Relaxed structures from a DFT study of these cases:
- atomic O on the Al-terminated θ-CuAl2(001) surface; 1.4 O atoms/nm²
- subsurface interstitial O under the Al-terminated θ-CuAl2(001) surface; 1.4 O atoms/nm²
- inward diffusion of O at the Al-terminated θ-CuAl2(001) surface; 1.4 O atoms/nm²
- outward diffusion of O at the Al-terminated θ-CuAl2(001) surface; 1.4 O atoms/nm²
- the transition state for diffusion of O into the Al-terminated θ-CuAl2(001) surface; 1.4 O atoms/nm²

They can include metastable forms, forms that only their symmetry keeps from distorting, and reference structures, such as a clean host or a free molecule. Many lattices were held, and may come from another functional. Learned potentials proposed many of the starting structures, and made any amorphous part.

A slab (48 Al, 20 Cu and 1 O atoms), relaxed in rev-vdW-DF2 with the first 24 atoms held:
69
Lattice="8.5418 0 0 0 8.5418 0 0 0 25.7" pbc="T T F"
Al 2.135 0.783 5.5
Al 5.054 2.135 5.5
Al 7.758 2.135 5.5
Al 2.135 3.488 5.5
Al 6.406 5.054 5.5
Al 0.783 6.406 5.5
Al 3.488 6.406 5.5
Al 6.406 7.758 5.5
Cu 0 0 6.717
Cu 4.271 0 6.717
Cu 0 4.271 6.717
Cu 4.271 4.271 6.717
Al 6.406 0.783 7.934
Al 0.783 2.135 7.934
Al 3.488 2.135 7.934
Al 6.406 3.488 7.934
Al 2.135 5.054 7.934
Al 5.054 6.406 7.934
Al 7.758 6.406 7.934
Al 2.135 7.758 7.934
Cu 0 0 9.15
Cu 4.271 0 9.15
Cu 0 4.271 9.15
Cu 4.271 4.271 9.15
Al 2.135 0.772 10.372
Al 5.045 2.134 10.361
Al 7.766 2.134 10.359
Al 2.135 3.499 10.37
Al 6.406 5.043 10.368
Al 0.77 6.405 10.359
Al 3.497 6.405 10.358
Al 6.405 7.768 10.365
Cu 0 4.269 11.563
Cu 4.268 4.27 11.564
Cu 0 8.539 11.564
Cu 4.267 8.538 11.566
Al 5.047 6.403 12.748
Al 7.762 6.403 12.746
Al 6.404 0.784 12.757
Al 0.775 2.131 12.765
Al 3.493 2.132 12.767
Al 6.405 3.477 12.754
Al 2.134 5.049 12.753
Al 2.134 7.756 12.751
Cu 4.269 4.27 13.991
Cu 8.54 4.269 13.989
Cu 4.27 8.532 13.994
Cu 8.54 8.533 13.991
Al 2.133 3.483 15.147
Al 6.405 5.042 15.148
Al 6.406 7.755 15.148
Al 2.135 0.774 15.152
Al 5.071 2.129 15.165
Al 7.735 2.13 15.163
Al 0.784 6.4 15.16
Al 3.482 6.401 15.167
Cu 4.281 0.002 16.485
Cu 8.527 0.004 16.481
Cu 4.285 4.259 16.481
Cu 8.526 4.254 16.476
Al 0.836 2.131 17.429
Al 3.434 2.134 17.433
Al 2.13 7.708 17.442
Al 6.403 0.693 17.534
Al 6.408 3.571 17.538
Al 2.132 5.071 17.45
Al 5.096 6.401 17.455
Al 7.74 6.399 17.462
O 6.405 2.131 18.537

A slab (48 Al, 20 Cu and 1 O atoms), relaxed in rev-vdW-DF2 with the first 24 atoms held:
69
Lattice="8.5418 0 0 0 8.5418 0 0 0 25.7" pbc="T T F"
Al 2.135 0.783 5.5
Al 5.054 2.135 5.5
Al 7.758 2.135 5.5
Al 2.135 3.488 5.5
Al 6.406 5.054 5.5
Al 0.783 6.406 5.5
Al 3.488 6.406 5.5
Al 6.406 7.758 5.5
Cu 0 0 6.717
Cu 4.271 0 6.717
Cu 0 4.271 6.717
Cu 4.271 4.271 6.717
Al 6.406 0.783 7.934
Al 0.783 2.135 7.934
Al 3.488 2.135 7.934
Al 6.406 3.488 7.934
Al 2.135 5.054 7.934
Al 5.054 6.406 7.934
Al 7.758 6.406 7.934
Al 2.135 7.758 7.934
Cu 0 0 9.15
Cu 4.271 0 9.15
Cu 0 4.271 9.15
Cu 4.271 4.271 9.15
Al 2.135 0.773 10.369
Al 5.038 2.135 10.353
Al 7.774 2.134 10.353
Al 2.135 3.5 10.37
Al 6.406 5.05 10.362
Al 0.772 6.405 10.369
Al 3.498 6.405 10.367
Al 6.406 7.761 10.361
Cu 0.008 -0.001 11.567
Cu 0.007 4.267 11.567
Cu 4.263 4.267 11.567
Cu 4.262 8.541 11.566
Al 6.406 0.783 12.712
Al 6.406 3.483 12.71
Al 5.065 6.402 12.743
Al 7.752 6.402 12.746
Al 0.78 2.132 12.765
Al 3.49 2.132 12.763
Al 2.135 5.037 12.776
Al 2.135 7.763 12.769
Cu 0.002 4.274 14.001
Cu 4.268 4.274 14
Cu 0.003 8.526 13.998
Cu 4.267 8.525 13.996
Al 6.406 4.79 15.143
Al 6.406 7.987 15.131
Al 2.134 0.779 15.173
Al 5.043 2.125 15.178
Al 7.77 2.125 15.181
Al 2.134 3.474 15.177
Al 0.81 6.396 15.171
Al 3.455 6.396 15.164
O 6.402 6.391 16
Cu 0.021 0.009 16.501
Cu 4.247 0.011 16.498
Cu 0.018 4.236 16.512
Cu 4.251 4.235 16.509
Al 6.405 0.78 17.528
Al 0.827 2.122 17.494
Al 3.439 2.123 17.49
Al 6.405 3.406 17.514
Al 2.136 5.078 17.479
Al 5.071 6.4 17.502
Al 7.732 6.399 17.505
Al 2.136 7.703 17.465

A slab (48 Al, 20 Cu and 1 O atoms), relaxed in rev-vdW-DF2 with the first 24 atoms held:
69
Lattice="8.5418 0 0 0 8.5418 0 0 0 25.7" pbc="T T F"
Al 2.135 0.783 5.5
Al 5.054 2.135 5.5
Al 7.758 2.135 5.5
Al 2.135 3.488 5.5
Al 6.406 5.054 5.5
Al 0.783 6.406 5.5
Al 3.488 6.406 5.5
Al 6.406 7.758 5.5
Cu 0 0 6.717
Cu 4.271 0 6.717
Cu 0 4.271 6.717
Cu 4.271 4.271 6.717
Al 6.406 0.783 7.934
Al 0.783 2.135 7.934
Al 3.488 2.135 7.934
Al 6.406 3.488 7.934
Al 2.135 5.054 7.934
Al 5.054 6.406 7.934
Al 7.758 6.406 7.934
Al 2.135 7.758 7.934
Cu 0 0 9.15
Cu 4.271 0 9.15
Cu 0 4.271 9.15
Cu 4.271 4.271 9.15
Al 5.051 2.135 10.33
Al 7.763 2.135 10.33
Al 2.135 0.786 10.352
Al 2.135 3.484 10.351
Al 6.406 5.04 10.381
Al 0.772 6.407 10.372
Al 3.499 6.406 10.371
Al 6.406 7.771 10.381
Cu 0.017 0.01 11.573
Cu 4.253 0.009 11.573
Cu 0.017 4.261 11.573
Cu 4.253 4.261 11.572
Al 5.052 6.406 12.744
Al 7.762 6.406 12.745
Al 6.405 0.77 12.766
Al 0.562 2.135 12.78
Al 3.71 2.135 12.779
Al 6.406 3.503 12.766
Al 2.134 5.091 12.762
Al 2.135 7.719 12.763
O 2.136 2.134 13.79
Cu 4.309 4.315 14.004
Cu 8.503 4.314 14.005
Cu 4.309 8.496 14.004
Cu 8.503 8.498 14.006
Al 2.134 0.714 15.156
Al 5.081 2.134 15.201
Al 7.732 2.134 15.204
Al 2.135 3.555 15.152
Al 6.406 5.059 15.204
Al 0.783 6.406 15.189
Al 3.481 6.405 15.186
Al 6.405 7.755 15.204
Cu 0.011 0.006 16.488
Cu 4.258 0.004 16.484
Cu 0.008 4.264 16.485
Cu 4.261 4.264 16.483
Al 0.859 2.136 17.422
Al 3.423 2.135 17.427
Al 6.404 0.822 17.482
Al 6.405 3.438 17.48
Al 2.135 5.078 17.506
Al 5.087 6.405 17.471
Al 7.717 6.406 17.471
Al 2.135 7.706 17.498

A slab (48 Al, 20 Cu and 1 O atoms), relaxed in rev-vdW-DF2 with the first 24 atoms held:
69
Lattice="8.5418 0 0 0 8.5418 0 0 0 25.7" pbc="T T F"
Al 2.135 0.783 5.5
Al 5.054 2.135 5.5
Al 7.758 2.135 5.5
Al 2.135 3.488 5.5
Al 6.406 5.054 5.5
Al 0.783 6.406 5.5
Al 3.488 6.406 5.5
Al 6.406 7.758 5.5
Cu 0 0 6.717
Cu 4.271 0 6.717
Cu 0 4.271 6.717
Cu 4.271 4.271 6.717
Al 6.406 0.783 7.934
Al 0.783 2.135 7.934
Al 3.488 2.135 7.934
Al 6.406 3.488 7.934
Al 2.135 5.054 7.934
Al 5.054 6.406 7.934
Al 7.758 6.406 7.934
Al 2.135 7.758 7.934
Cu 0 0 9.15
Cu 4.271 0 9.15
Cu 0 4.271 9.15
Cu 4.271 4.271 9.15
Al 2.135 0.779 10.362
Al 5.044 2.136 10.368
Al 7.768 2.136 10.368
Al 2.135 3.492 10.362
Al 6.406 5.044 10.369
Al 0.77 6.407 10.352
Al 3.503 6.407 10.353
Al 6.406 7.769 10.37
Cu 4.279 0 11.567
Cu 4.278 4.273 11.567
Cu 8.533 4.274 11.567
Cu 8.534 8.541 11.567
Al 0.79 2.136 12.744
Al 3.478 2.137 12.745
Al 2.135 5.057 12.713
Al 2.135 7.756 12.712
Al 6.407 0.774 12.775
Al 6.405 3.5 12.774
Al 5.049 6.407 12.764
Al 7.76 6.407 12.764
Cu 4.273 0.011 14
Cu 8.537 0.01 14
Cu 4.272 4.262 14
Cu 8.537 4.263 14
Al 2.133 0.537 15.139
Al 2.133 3.736 15.14
Al 5.085 2.137 15.17
Al 7.73 2.136 15.167
Al 6.404 5.06 15.179
Al 0.771 6.408 15.181
Al 3.498 6.408 15.18
Al 6.405 7.754 15.177
O 2.139 2.136 15.999
Cu 4.292 4.295 16.507
Cu 8.521 4.295 16.508
Cu 4.292 8.52 16.506
Cu 8.522 8.52 16.509
Al 6.406 0.824 17.472
Al 0.801 2.137 17.504
Al 3.463 2.137 17.504
Al 6.405 3.448 17.472
Al 2.136 5.092 17.525
Al 5.097 6.409 17.495
Al 7.71 6.407 17.492
Al 2.138 7.718 17.522

A slab (48 Al, 20 Cu and 1 O atoms), relaxed in rev-vdW-DF2 with the first 24 atoms held:
69
Lattice="8.5418 0 0 0 8.5418 0 0 0 25.7" pbc="T T F"
Al 2.135 0.783 5.5
Al 5.054 2.135 5.5
Al 7.758 2.135 5.5
Al 2.135 3.488 5.5
Al 6.406 5.054 5.5
Al 0.783 6.406 5.5
Al 3.488 6.406 5.5
Al 6.406 7.758 5.5
Cu 0 0 6.717
Cu 4.271 0 6.717
Cu 0 4.271 6.717
Cu 4.271 4.271 6.717
Al 6.406 0.783 7.934
Al 0.783 2.135 7.934
Al 3.488 2.135 7.934
Al 6.406 3.488 7.934
Al 2.135 5.054 7.934
Al 5.054 6.406 7.934
Al 7.758 6.406 7.934
Al 2.135 7.758 7.934
Cu 0 0 9.15
Cu 4.271 0 9.15
Cu 0 4.271 9.15
Cu 4.271 4.271 9.15
Al 5.057 2.133 10.34
Al 7.772 2.137 10.338
Al 2.128 3.497 10.342
Al 6.402 5.072 10.33
Al 2.13 0.772 10.364
Al 0.757 6.432 10.365
Al 3.492 6.42 10.355
Al 6.415 7.781 10.37
Cu 4.275 4.3 11.548
Cu 8.529 4.306 11.548
Cu 4.278 0.004 11.58
Cu 8.54 0.027 11.615
Al 3.46 2.162 12.665
Al 6.407 3.483 12.703
Al 2.132 5.122 12.705
Al 6.423 0.803 12.77
Al 0.742 2.167 12.764
Al 5.093 6.438 12.784
Al 7.75 6.476 12.831
Al 2.145 7.795 12.782
Cu 4.247 4.328 13.947
Cu 8.538 4.306 13.93
Cu 4.33 0.006 14.052
Cu 0.018 0.072 14.145
Al 2.221 1.007 14.919
Al 5.06 2.238 14.946
Al 2.133 3.716 15.133
Al 6.382 4.978 15.098
Al 0.944 6.502 15.091
Al 3.623 6.414 15.228
Al 7.889 2.26 15.316
Al 6.447 8.406 15.423
Cu 8.501 4.571 16.365
Cu 4.033 0.237 16.599
Cu 4.421 4.23 16.563
Cu 0.679 0.479 16.789
O 6.573 7.512 16.986
Al 2.806 2.189 17.387
Al 5.707 1.998 17.499
Al 8.152 6.762 17.509
Al 5.064 6.598 17.585
Al 2.315 7.354 17.621
Al 2.105 4.752 17.692
Al 0.11 2.616 17.925
Al 6.594 4.451 18.014

A slab (48 Al, 20 Cu and 1 O atoms), relaxed in rev-vdW-DF2 with the first 24 atoms held:
69
Lattice="8.5418 0 0 0 8.5418 0 0 0 25.7" pbc="T T F"
Al 2.135 0.783 5.5
Al 5.054 2.135 5.5
Al 7.758 2.135 5.5
Al 2.135 3.488 5.5
Al 6.406 5.054 5.5
Al 0.783 6.406 5.5
Al 3.488 6.406 5.5
Al 6.406 7.758 5.5
Cu 0 0 6.717
Cu 4.271 0 6.717
Cu 0 4.271 6.717
Cu 4.271 4.271 6.717
Al 6.406 0.783 7.934
Al 0.783 2.135 7.934
Al 3.488 2.135 7.934
Al 6.406 3.488 7.934
Al 2.135 5.054 7.934
Al 5.054 6.406 7.934
Al 7.758 6.406 7.934
Al 2.135 7.758 7.934
Cu 0 0 9.15
Cu 4.271 0 9.15
Cu 0 4.271 9.15
Cu 4.271 4.271 9.15
Al 6.404 5.04 10.35
Al 6.404 7.773 10.35
Al 2.135 0.772 10.369
Al 5.041 2.136 10.373
Al 7.77 2.136 10.369
Al 2.135 3.498 10.369
Al 0.781 6.407 10.358
Al 3.493 6.407 10.365
Cu 4.27 0.01 11.568
Cu 8.539 0.007 11.566
Cu 4.27 4.262 11.568
Cu 8.539 4.265 11.565
Al 2.137 5.064 12.747
Al 5.048 6.407 12.71
Al 7.751 6.407 12.71
Al 2.137 7.751 12.747
Al 6.404 0.78 12.762
Al 0.771 2.137 12.77
Al 3.499 2.137 12.778
Al 6.404 3.493 12.763
Cu 0.009 0.003 13.994
Cu 4.261 0.008 14.005
Cu 0.008 4.272 13.994
Cu 4.26 4.267 14.005
Al 0.556 6.409 15.131
Al 3.752 6.409 15.141
Al 2.134 0.816 15.167
Al 5.06 2.138 15.188
Al 7.755 2.138 15.17
Al 2.132 3.46 15.169
Al 6.406 5.045 15.179
Al 6.407 7.773 15.181
O 2.153 6.41 16.002
Cu 4.3 0.026 16.519
Cu 8.525 0.02 16.493
Cu 4.297 4.25 16.518
Cu 8.523 4.257 16.494
Al 6.422 0.832 17.495
Al 0.787 2.139 17.488
Al 3.411 2.137 17.461
Al 6.417 3.449 17.496
Al 2.132 5.079 17.505
Al 5.134 6.408 17.519
Al 7.762 6.41 17.531
Al 2.133 7.742 17.504

A slab (48 Al, 20 Cu and 1 O atoms), relaxed in rev-vdW-DF2 with the first 24 atoms held:
69
Lattice="8.5418 0 0 0 8.5418 0 0 0 25.7" pbc="T T F"
Al 2.135 0.783 5.5
Al 5.054 2.135 5.5
Al 7.758 2.135 5.5
Al 2.135 3.488 5.5
Al 6.406 5.054 5.5
Al 0.783 6.406 5.5
Al 3.488 6.406 5.5
Al 6.406 7.758 5.5
Cu 0 0 6.717
Cu 4.271 0 6.717
Cu 0 4.271 6.717
Cu 4.271 4.271 6.717
Al 6.406 0.783 7.934
Al 0.783 2.135 7.934
Al 3.488 2.135 7.934
Al 6.406 3.488 7.934
Al 2.135 5.054 7.934
Al 5.054 6.406 7.934
Al 7.758 6.406 7.934
Al 2.135 7.758 7.934
Cu 0 0 9.15
Cu 4.271 0 9.15
Cu 0 4.271 9.15
Cu 4.271 4.271 9.15
Al 5.041 2.135 10.349
Al 3.476 6.406 10.343
Al 2.123 0.773 10.361
Al 7.764 2.136 10.365
Al 2.123 3.498 10.362
Al 6.408 5.044 10.366
Al 0.757 6.406 10.375
Al 6.409 7.769 10.366
Cu 4.261 0 11.549
Cu 4.261 4.271 11.549
Cu 8.532 0.001 11.581
Cu 8.532 4.27 11.582
Al 3.457 2.135 12.716
Al 5.05 6.406 12.737
Al 6.405 0.783 12.755
Al 0.731 2.135 12.791
Al 6.404 3.487 12.755
Al 2.109 5.062 12.764
Al 7.772 6.406 12.797
Al 2.109 7.749 12.763
Cu 4.256 0.008 13.946
Cu 4.256 4.261 13.946
Cu 8.516 4.275 14.045
Cu 8.516 8.537 14.044
Al 2.112 0.785 15.115
Al 5.06 2.135 15.11
Al 2.111 3.484 15.116
Al 6.367 5.057 15.137
Al 3.456 6.406 15.097
Al 6.367 7.752 15.137
Al 7.754 2.135 15.233
Al 0.756 6.406 15.258
Cu 4.227 0 16.394
Cu 4.227 4.27 16.394
Cu 8.484 4.323 16.599
Cu 8.483 8.488 16.599
Al 3.525 2.135 17.448
Al 7.268 6.405 17.447
Al 6.312 0.814 17.457
Al 0.875 2.134 17.461
Al 6.312 3.457 17.458
Al 2.122 4.934 17.496
Al 2.122 7.879 17.495
Al 4.555 6.407 17.665
O 2.745 6.407 18.411

A slab (48 Al, 20 Cu and 1 O atoms), relaxed in rev-vdW-DF2 with the first 24 atoms held:
69
Lattice="8.5418 0 0 0 8.5418 0 0 0 25.7" pbc="T T F"
Al 2.135 0.783 5.5
Al 5.054 2.135 5.5
Al 7.758 2.135 5.5
Al 2.135 3.488 5.5
Al 6.406 5.054 5.5
Al 0.783 6.406 5.5
Al 3.488 6.406 5.5
Al 6.406 7.758 5.5
Cu 0 0 6.717
Cu 4.271 0 6.717
Cu 0 4.271 6.717
Cu 4.271 4.271 6.717
Al 6.406 0.783 7.934
Al 0.783 2.135 7.934
Al 3.488 2.135 7.934
Al 6.406 3.488 7.934
Al 2.135 5.054 7.934
Al 5.054 6.406 7.934
Al 7.758 6.406 7.934
Al 2.135 7.758 7.934
Cu 0 0 9.15
Cu 4.271 0 9.15
Cu 0 4.271 9.15
Cu 4.271 4.271 9.15
Al 2.136 0.771 10.369
Al 5.043 2.135 10.357
Al 7.769 2.135 10.357
Al 2.135 3.495 10.37
Al 6.407 5.04 10.376
Al 0.775 6.404 10.357
Al 3.496 6.403 10.357
Al 6.406 7.765 10.368
Cu 0 4.267 11.566
Cu 4.272 4.267 11.566
Cu 4.274 8.539 11.561
Cu 8.54 8.539 11.562
Al 6.407 0.782 12.747
Al 0.779 2.132 12.744
Al 3.492 2.131 12.745
Al 6.407 3.486 12.755
Al 2.138 5.053 12.766
Al 5.049 6.399 12.764
Al 7.766 6.399 12.764
Al 2.136 7.745 12.753
Cu 0.004 4.26 13.997
Cu 4.273 4.259 13.997
Cu 0.002 8.539 13.985
Cu 4.274 8.539 13.984
Al 2.138 0.768 15.142
Al 6.409 7.748 15.138
Al 5.062 2.125 15.161
Al 7.762 2.125 15.164
Al 2.139 3.48 15.159
Al 6.41 5.041 15.155
Al 0.807 6.399 15.16
Al 3.472 6.398 15.162
Cu 0.016 4.268 16.491
Cu 4.261 4.269 16.49
Cu 0.017 8.523 16.47
Cu 4.262 8.522 16.47
Al 6.409 3.418 17.443
Al 5.111 6.4 17.432
Al 7.711 6.401 17.432
Al 6.409 0.781 17.451
Al 0.817 2.119 17.463
Al 3.466 2.12 17.461
Al 2.138 4.986 17.528
Al 2.141 7.863 17.546
O 2.14 6.419 18.538

A slab (48 Al, 20 Cu and 1 O atoms), relaxed in rev-vdW-DF2 with the first 24 atoms held:
69
Lattice="8.5418 0 0 0 8.5418 0 0 0 25.7" pbc="T T F"
Al 2.135 0.783 5.5
Al 5.054 2.135 5.5
Al 7.758 2.135 5.5
Al 2.135 3.488 5.5
Al 6.406 5.054 5.5
Al 0.783 6.406 5.5
Al 3.488 6.406 5.5
Al 6.406 7.758 5.5
Cu 0 0 6.717
Cu 4.271 0 6.717
Cu 0 4.271 6.717
Cu 4.271 4.271 6.717
Al 6.406 0.783 7.934
Al 0.783 2.135 7.934
Al 3.488 2.135 7.934
Al 6.406 3.488 7.934
Al 2.135 5.054 7.934
Al 5.054 6.406 7.934
Al 7.758 6.406 7.934
Al 2.135 7.758 7.934
Cu 0 0 9.15
Cu 4.271 0 9.15
Cu 0 4.271 9.15
Cu 4.271 4.271 9.15
Al 0.778 6.406 10.333
Al 3.487 6.406 10.327
Al 2.134 0.771 10.382
Al 5.042 2.136 10.37
Al 7.769 2.136 10.373
Al 2.134 3.501 10.383
Al 6.406 5.059 10.351
Al 6.406 7.754 10.35
Cu 4.287 4.281 11.572
Cu 8.521 4.281 11.576
Cu 4.287 8.532 11.57
Cu 8.522 8.532 11.574
Al 0.775 2.136 12.749
Al 3.486 2.137 12.738
Al 6.405 0.823 12.76
Al 6.405 3.449 12.763
Al 2.131 5.042 12.766
Al 4.832 6.406 12.772
Al 7.979 6.406 12.781
Al 2.132 7.768 12.763
O 6.402 6.405 13.789
Cu 0.036 0.044 14.011
Cu 4.228 0.045 13.999
Cu 0.036 4.227 14.015
Cu 4.228 4.227 14.004
Al 2.133 0.788 15.203
Al 5.058 2.135 15.181
Al 7.752 2.135 15.198
Al 2.133 3.483 15.21
Al 6.403 4.987 15.155
Al 0.802 6.406 15.213
Al 3.454 6.406 15.198
Al 6.403 7.826 15.15
Cu 4.276 4.278 16.48
Cu 8.527 4.275 16.5
Cu 4.277 8.533 16.473
Cu 8.526 8.537 16.493
Al 5.102 6.407 17.427
Al 7.67 6.407 17.427
Al 6.395 0.814 17.501
Al 0.84 2.133 17.468
Al 3.468 2.132 17.472
Al 6.394 3.441 17.499
Al 2.134 5.107 17.48
Al 2.135 7.72 17.482

A slab (48 Al, 20 Cu and 1 O atoms), relaxed in rev-vdW-DF2 with the first 24 atoms held:
69
Lattice="8.5418 0 0 0 8.5418 0 0 0 25.7" pbc="T T F"
Al 2.135 0.783 5.5
Al 5.054 2.135 5.5
Al 7.758 2.135 5.5
Al 2.135 3.488 5.5
Al 6.406 5.054 5.5
Al 0.783 6.406 5.5
Al 3.488 6.406 5.5
Al 6.406 7.758 5.5
Cu 0 0 6.717
Cu 4.271 0 6.717
Cu 0 4.271 6.717
Cu 4.271 4.271 6.717
Al 6.406 0.783 7.934
Al 0.783 2.135 7.934
Al 3.488 2.135 7.934
Al 6.406 3.488 7.934
Al 2.135 5.054 7.934
Al 5.054 6.406 7.934
Al 7.758 6.406 7.934
Al 2.135 7.758 7.934
Cu 0 0 9.15
Cu 4.271 0 9.15
Cu 0 4.271 9.15
Cu 4.271 4.271 9.15
Al 2.135 0.772 10.369
Al 5.038 2.136 10.355
Al 7.774 2.135 10.352
Al 2.135 3.498 10.368
Al 6.406 5.053 10.36
Al 0.773 6.408 10.367
Al 3.498 6.408 10.369
Al 6.405 7.765 10.362
Cu 0.006 0.003 11.568
Cu 4.262 0.004 11.57
Cu 0.007 4.271 11.564
Cu 4.262 4.272 11.566
Al 6.405 0.784 12.715
Al 6.406 3.484 12.707
Al 5.061 6.412 12.746
Al 7.748 6.411 12.742
Al 0.78 2.136 12.763
Al 3.491 2.136 12.767
Al 2.135 5.051 12.768
Al 2.135 7.777 12.78
Cu 0.003 4.285 13.991
Cu 4.269 4.287 13.995
Cu 0.003 8.537 14.003
Cu 4.266 8.537 14.008
Al 6.409 4.831 15.124
Al 2.136 0.79 15.189
Al 5.038 2.142 15.186
Al 7.766 2.144 15.177
Al 2.136 3.485 15.165
Al 0.813 6.41 15.162
Al 3.459 6.411 15.176
Al 6.405 8.032 15.15
O 6.412 6.425 15.997
Cu 0.021 0.034 16.515
Cu 4.247 0.03 16.527
Cu 0.021 4.257 16.491
Cu 4.254 4.258 16.494
Al 6.407 0.86 17.525
Al 0.824 2.153 17.491
Al 3.438 2.152 17.493
Al 6.41 3.491 17.526
Al 2.139 5.069 17.474
Al 5.083 6.406 17.504
Al 7.739 6.407 17.497
Al 2.127 7.695 17.473
